Relaxed surfaces of Cu2InZnCd4S8 (P-42m)

Miller indices refer to the conventional cell with roughly a = 5.6 Å, c = 11.4 Å. A slab's termination, or an adsorbate's site, needn't be the most stable one. Unless it was free, the lattice is the bulk crystal's, which may come from another functional.

A (110) slab (16 Cd, 8 Cu, 4 In, 32 S and 4 Zn atoms, net moment 0.3 μB), relaxed in RPBE with the first 32 atoms held:
64
Lattice="8.1789 0 0 0 11.5087 0 0 0 28.7933" pbc="T T F"
S 0 4.397 11.279
Cd 2.045 2.771 11.38
Cd 6.134 2.771 11.38
Cd 2.045 8.738 11.38
Cd 6.134 8.738 11.38
S 0 10.274 11.399
S 4.089 10.274 11.361
S 4.089 4.397 11.48
Cu 0 0 13.424
Zn 4.089 0 13.424
S 2.026 1.235 13.424
S 6.153 1.235 13.424
In 0 5.754 13.424
Cu 4.089 5.754 13.424
S 2.145 7.112 13.424
S 6.034 7.112 13.424
S 4.089 4.397 15.369
Cd 2.045 2.771 15.469
Cd 6.134 2.771 15.469
Cd 2.045 8.738 15.469
Cd 6.134 8.738 15.469
S 0 10.274 15.45
S 4.089 10.274 15.488
S 0 4.397 15.57
Zn 0 0 17.514
Cu 4.089 0 17.514
S 2.064 1.235 17.514
S 6.115 1.235 17.514
Cu 0 5.754 17.514
In 4.089 5.754 17.514
S 1.944 7.112 17.514
S 6.234 7.112 17.514
S 4.089 4.449 7.195
S 0 4.543 7.168
S 0 10.349 7.227
S 4.089 10.357 7.2
Cd 1.966 3.15 7.701
Cd 6.212 3.15 7.701
Cd 2.058 9.051 7.702
Cd 6.121 9.051 7.702
Cu 0 5.637 9.201
S 2.072 1.235 9.314
S 6.107 1.235 9.314
In 4.089 5.769 9.327
S 1.927 7.092 9.336
S 6.252 7.092 9.336
Cu 4.089 11.44 9.263
Zn 0 11.5 9.297
S 0 4.29 19.385
S 4.089 10.177 19.45
S 4.089 4.344 19.624
S 0 10.217 19.552
Cd 2.055 2.682 19.664
Cd 6.124 2.682 19.664
Cd 2.056 8.656 19.684
Cd 6.123 8.656 19.684
Zn 4.089 0.258 21.14
In 0 6.045 21.139
Cu 4.089 6.102 21.115
Cu 0 0.348 21.162
S 2.038 1.149 21.708
S 6.141 1.149 21.708
S 2.143 7.085 21.755
S 6.036 7.085 21.755

A (110) slab (16 Cd, 8 Cu, 4 In, 32 S and 4 Zn atoms, net moment 0.3 μB), relaxed in RPBE with the first 32 atoms held:
64
Lattice="8.1789 0 0 0 11.5087 0 0 0 28.7933" pbc="T T F"
S 2.038 1.149 5.835
S 6.141 1.149 5.835
S 2.143 7.085 5.789
S 6.036 7.085 5.789
Cu 0 0.348 6.382
Zn 4.089 0.258 6.403
In 0 6.045 6.404
Cu 4.089 6.102 6.428
Cd 2.055 2.682 7.88
Cd 6.124 2.682 7.88
S 4.089 4.344 7.92
Cd 2.056 8.656 7.859
Cd 6.123 8.656 7.859
S 0 10.217 7.992
S 4.089 10.177 8.093
S 0 4.29 8.158
Zn 0 0 10.029
Cu 4.089 0 10.029
S 2.064 1.235 10.029
S 6.115 1.235 10.029
Cu 0 5.754 10.029
In 4.089 5.754 10.029
S 1.944 7.112 10.029
S 6.234 7.112 10.029
S 0 4.397 11.974
Cd 2.045 2.771 12.074
Cd 6.134 2.771 12.074
Cd 2.045 8.738 12.074
Cd 6.134 8.738 12.074
S 0 10.274 12.093
S 4.089 10.274 12.055
S 4.089 4.397 12.174
S 2.024 1.236 14.119
S 6.155 1.236 14.119
In 0 5.736 14.13
Cu 4.089 5.745 14.122
S 2.143 7.105 14.108
S 6.036 7.105 14.108
Cu 0 11.499 14.126
Zn 4.089 11.504 14.124
Cd 2.048 2.774 16.149
Cd 6.131 2.774 16.149
S 4.089 4.413 16.076
Cd 2.037 8.74 16.122
Cd 6.141 8.74 16.122
S 0 10.292 16.161
S 4.089 10.279 16.197
S 0 4.409 16.298
S 2.073 1.253 18.231
S 6.106 1.253 18.231
In 4.089 5.792 18.224
S 1.927 7.115 18.199
S 6.252 7.115 18.199
Zn 0 0.011 18.265
Cu 4.089 11.463 18.289
Cu 0 5.673 18.366
Cd 1.97 3.17 19.84
Cd 6.209 3.17 19.84
Cd 2.06 9.071 19.831
Cd 6.119 9.071 19.831
S 0 10.36 20.326
S 4.089 10.376 20.346
S 4.089 4.472 20.356
S 0 4.557 20.383

A (110) slab with CO2H added as an adsorbate (1 C, 16 Cd, 8 Cu, 1 H, 4 In, 2 O, 32 S and 4 Zn atoms, net moment 0.8 μB), relaxed in RPBE with the first 32 atoms held:
68
Lattice="8.1789 0 0 0 11.5087 0 0 0 28.7933" pbc="T T F"
S 2.038 1.149 5.835
S 6.141 1.149 5.835
S 2.143 7.085 5.789
S 6.036 7.085 5.789
Cu 0 0.348 6.382
Zn 4.089 0.258 6.403
In 0 6.045 6.404
Cu 4.089 6.102 6.428
Cd 2.055 2.682 7.88
Cd 6.124 2.682 7.88
S 4.089 4.344 7.92
Cd 2.056 8.656 7.859
Cd 6.123 8.656 7.859
S 0 10.217 7.992
S 4.089 10.177 8.093
S 0 4.29 8.158
Zn 0 0 10.029
Cu 4.089 0 10.029
S 2.064 1.235 10.029
S 6.115 1.235 10.029
Cu 0 5.754 10.029
In 4.089 5.754 10.029
S 1.944 7.112 10.029
S 6.234 7.112 10.029
S 0 4.397 11.974
Cd 2.045 2.771 12.074
Cd 6.134 2.771 12.074
Cd 2.045 8.738 12.074
Cd 6.134 8.738 12.074
S 0 10.274 12.093
S 4.089 10.274 12.055
S 4.089 4.397 12.174
Cu 0.002 0.012 14.107
Zn 4.09 0.008 14.089
S 2.027 1.25 14.131
S 6.154 1.248 14.13
In 0.002 5.729 14.127
Cu 4.089 5.745 14.118
S 2.139 7.101 14.119
S 6.041 7.098 14.117
S 4.09 4.425 16.101
Cd 2.023 8.731 16.122
Cd 6.162 8.736 16.109
S 4.091 10.24 16.138
Cd 2.041 2.782 16.158
Cd 6.14 2.782 16.155
S 0.004 10.294 16.167
S 0.001 4.41 16.315
Cu 4.088 0.381 17.7
In 4.085 5.783 18.24
S 1.933 7.129 18.229
S 6.251 7.115 18.215
Zn 0.008 11.496 18.221
S 2.07 1.263 18.295
S 6.114 1.251 18.284
Cu 0.013 5.619 18.383
Cd 6.248 3.209 19.839
Cd 1.943 3.222 19.859
Cd 6.291 8.857 20.007
Cd 1.877 8.838 20.074
S 4.102 4.464 20.375
S 8.171 10.408 20.381
S 8.176 4.603 20.464
S 4.12 9.441 21.338
O 2.62 7.482 22.327
C 3.743 7.97 22.283
O 4.811 7.474 22.956
H 4.506 6.648 23.385

A (110) slab with CO2H added as an adsorbate (1 C, 16 Cd, 8 Cu, 1 H, 4 In, 2 O, 32 S and 4 Zn atoms, net moment 0.5 μB), relaxed in RPBE with the first 32 atoms held:
68
Lattice="8.1789 0 0 0 11.5087 0 0 0 28.7933" pbc="T T F"
S 4.089 4.449 5.945
S 0 4.543 5.918
S 0 10.349 5.977
S 4.089 10.357 5.95
Cd 1.966 3.15 6.451
Cd 6.212 3.15 6.451
Cd 2.058 9.051 6.452
Cd 6.121 9.051 6.452
Cu 0 5.637 7.951
Cu 4.089 11.44 8.013
Zn 0 11.5 8.047
S 2.072 1.235 8.064
S 6.107 1.235 8.064
In 4.089 5.769 8.077
S 1.927 7.092 8.086
S 6.252 7.092 8.086
S 0 4.397 10.029
Cd 2.045 2.771 10.13
Cd 6.134 2.771 10.13
Cd 2.045 8.738 10.13
Cd 6.134 8.738 10.13
S 0 10.274 10.149
S 4.089 10.274 10.111
S 4.089 4.397 10.23
Cu 0 0 12.174
Zn 4.089 0 12.174
S 2.026 1.235 12.174
S 6.153 1.235 12.174
In 0 5.754 12.174
Cu 4.089 5.754 12.174
S 2.145 7.112 12.174
S 6.034 7.112 12.174
S 4.083 4.376 14.106
Cd 2.037 2.752 14.231
Cd 6.134 2.755 14.242
Cd 6.129 8.719 14.241
S 4.088 10.26 14.23
S 8.177 10.252 14.172
S -0.001 4.389 14.307
Cd 2.045 8.712 14.253
Cu 4.101 0.004 16.215
In 4.084 5.739 16.229
Cu 0 5.772 16.219
Zn 8.152 11.471 16.215
S 2.053 1.207 16.282
S 6.114 1.243 16.31
S 1.957 7.119 16.323
S 6.215 7.1 16.286
S 8.161 4.338 18.126
S 8.171 10.104 18.201
Cd 2.046 2.813 18.259
S 4.101 10.232 18.277
S 4.115 4.359 18.368
Cd 6.161 2.688 18.472
Cd 6.095 8.596 18.467
Cd 2.1 8.657 18.517
Cu 7.376 0.009 19.652
Cu 4.136 6.097 19.896
Zn 4.289 0.284 19.962
In 0.075 5.992 19.984
S 2.112 1.191 20.374
S 6.088 7.041 20.558
S 2.201 7.087 20.563
S 6.098 1.404 20.709
C 2.166 2.402 21.709
O 1.593 3.478 21.687
O 2.87 1.938 22.775
H 2.818 2.638 23.459

A (110) slab (16 Cd, 8 Cu, 4 In, 32 S and 4 Zn atoms, net moment 0.4 μB), relaxed in RPBE with the first 32 atoms held:
64
Lattice="8.1789 0 0 0 11.5087 0 0 0 28.7933" pbc="T T F"
S 2.038 1.149 5.835
S 6.141 1.149 5.835
S 2.143 7.085 5.789
S 6.036 7.085 5.789
Cu 0 0.348 6.382
Zn 4.089 0.258 6.403
In 0 6.045 6.404
Cu 4.089 6.102 6.428
Cd 2.055 2.682 7.88
Cd 6.124 2.682 7.88
S 4.089 4.344 7.92
Cd 2.056 8.656 7.859
Cd 6.123 8.656 7.859
S 0 10.217 7.992
S 4.089 10.177 8.093
S 0 4.29 8.158
Zn 0 0 10.029
Cu 4.089 0 10.029
S 2.064 1.235 10.029
S 6.115 1.235 10.029
Cu 0 5.754 10.029
In 4.089 5.754 10.029
S 1.944 7.112 10.029
S 6.234 7.112 10.029
S 0 4.397 11.974
Cd 2.045 2.771 12.074
Cd 6.134 2.771 12.074
Cd 2.045 8.738 12.074
Cd 6.134 8.738 12.074
S 0 10.274 12.093
S 4.089 10.274 12.055
S 4.089 4.397 12.174
Cu 0.001 0.007 14.106
Zn 4.091 0.003 14.096
S 2.025 1.25 14.127
S 6.157 1.25 14.127
In 0.001 5.74 14.125
Cu 4.091 5.739 14.133
S 2.144 7.103 14.115
S 6.038 7.103 14.116
S 4.093 4.422 16.102
S 4.092 10.226 16.124
S 0.003 10.271 16.112
Cd 2.045 2.79 16.164
Cd 6.14 2.789 16.164
Cd 2.021 8.696 16.179
Cd 6.164 8.696 16.178
S 0.003 4.422 16.304
Cu 4.093 0.359 17.702
S 2.059 1.219 18.246
S 6.127 1.219 18.246
Zn 0.004 11.378 18.225
In 4.093 5.819 18.258
S 1.937 7.145 18.259
S 6.25 7.145 18.259
Cu 0.004 5.718 18.357
Cd 1.981 3.163 19.841
Cd 6.205 3.162 19.842
S 0.004 4.543 20.348
Cd 2.113 8.878 20.267
Cd 6.076 8.879 20.265
S 0.005 10.233 20.266
S 4.093 4.437 20.36
S 4.095 8.9 21.663

A (110) slab with CO2H added as an adsorbate (1 C, 16 Cd, 8 Cu, 1 H, 4 In, 2 O, 32 S and 4 Zn atoms, net moment 1 μB), relaxed in RPBE with the first 32 atoms held:
68
Lattice="8.1789 0 0 0 11.5087 0 0 0 28.7933" pbc="T T F"
S 4.089 4.449 5.945
S 0 4.543 5.918
S 0 10.349 5.977
S 4.089 10.357 5.95
Cd 1.966 3.15 6.451
Cd 6.212 3.15 6.451
Cd 2.058 9.051 6.452
Cd 6.121 9.051 6.452
Cu 0 5.637 7.951
Cu 4.089 11.44 8.013
Zn 0 11.5 8.047
S 2.072 1.235 8.064
S 6.107 1.235 8.064
In 4.089 5.769 8.077
S 1.927 7.092 8.086
S 6.252 7.092 8.086
S 0 4.397 10.029
Cd 2.045 2.771 10.13
Cd 6.134 2.771 10.13
Cd 2.045 8.738 10.13
Cd 6.134 8.738 10.13
S 0 10.274 10.149
S 4.089 10.274 10.111
S 4.089 4.397 10.23
Cu 0 0 12.174
Zn 4.089 0 12.174
S 2.026 1.235 12.174
S 6.153 1.235 12.174
In 0 5.754 12.174
Cu 4.089 5.754 12.174
S 2.145 7.112 12.174
S 6.034 7.112 12.174
S 4.091 4.384 14.109
Cd 2.047 2.758 14.24
Cd 6.136 2.758 14.24
S 4.091 10.246 14.206
S 0.002 10.262 14.189
S 0.002 4.385 14.309
Cd 2.042 8.708 14.25
Cd 6.14 8.708 14.25
Zn 0.003 0.014 16.219
Cu 4.093 11.495 16.186
S 2.078 1.249 16.292
S 6.107 1.249 16.292
Cu 0.003 5.678 16.293
In 4.093 5.727 16.253
S 1.935 7.068 16.269
S 6.25 7.068 16.269
S 4.093 10.085 18.084
S 0.004 4.384 18.244
S 0.004 10.197 18.245
S 4.094 4.352 18.4
Cd 2.022 8.588 18.446
Cd 6.166 8.588 18.446
Cd 1.982 2.731 18.454
Cd 6.206 2.731 18.454
Zn 4.093 0.161 19.763
Cu 0.004 0.294 19.867
Cu 4.094 6.092 19.907
S 2.057 1.039 20.382
S 6.129 1.038 20.382
In 0.004 5.731 20.514
S 2.15 7.042 20.456
S 6.037 7.043 20.457
O 8.174 3.835 21.696
C 0 4.437 22.837
O 0.008 5.69 22.944
H 8.177 3.8 23.741

A (110) slab (16 Cd, 8 Cu, 4 In, 32 S and 4 Zn atoms, net moment 0.3 μB), relaxed in RPBE with the first 32 atoms held:
64
Lattice="8.1789 0 0 0 11.5087 0 0 0 28.7933" pbc="T T F"
S 4.089 4.449 5.945
S 0 4.543 5.918
S 0 10.349 5.977
S 4.089 10.357 5.95
Cd 1.966 3.15 6.451
Cd 6.212 3.15 6.451
Cd 2.058 9.051 6.452
Cd 6.121 9.051 6.452
Cu 0 5.637 7.951
Cu 4.089 11.44 8.013
Zn 0 11.5 8.047
S 2.072 1.235 8.064
S 6.107 1.235 8.064
In 4.089 5.769 8.077
S 1.927 7.092 8.086
S 6.252 7.092 8.086
S 0 4.397 10.029
Cd 2.045 2.771 10.13
Cd 6.134 2.771 10.13
Cd 2.045 8.738 10.13
Cd 6.134 8.738 10.13
S 0 10.274 10.149
S 4.089 10.274 10.111
S 4.089 4.397 10.23
Cu 0 0 12.174
Zn 4.089 0 12.174
S 2.026 1.235 12.174
S 6.153 1.235 12.174
In 0 5.754 12.174
Cu 4.089 5.754 12.174
S 2.145 7.112 12.174
S 6.034 7.112 12.174
S 4.089 4.389 14.111
Cd 2.043 2.763 14.233
Cd 6.135 2.763 14.233
S 4.089 10.239 14.207
S 0 10.252 14.192
S 0 4.389 14.306
Cd 2.039 8.703 14.252
Cd 6.139 8.703 14.252
Cu 0 5.725 16.246
Zn 0 11.497 16.228
Cu 4.089 11.507 16.169
S 2.067 1.228 16.273
S 6.112 1.228 16.273
In 4.089 5.727 16.256
S 1.941 7.091 16.307
S 6.238 7.091 16.307
S 0 4.268 18.141
S 4.089 10.181 18.155
S 0 10.217 18.291
Cd 2.06 2.666 18.43
Cd 6.119 2.666 18.43
S 4.089 4.328 18.377
Cd 2.063 8.668 18.447
Cd 6.115 8.668 18.447
Zn 4.089 0.239 19.867
Cu 0 0.335 19.913
In 0 6.054 19.865
Cu 4.089 6.1 19.854
S 2.042 1.118 20.462
S 6.137 1.118 20.462
S 2.144 7.079 20.503
S 6.035 7.079 20.503
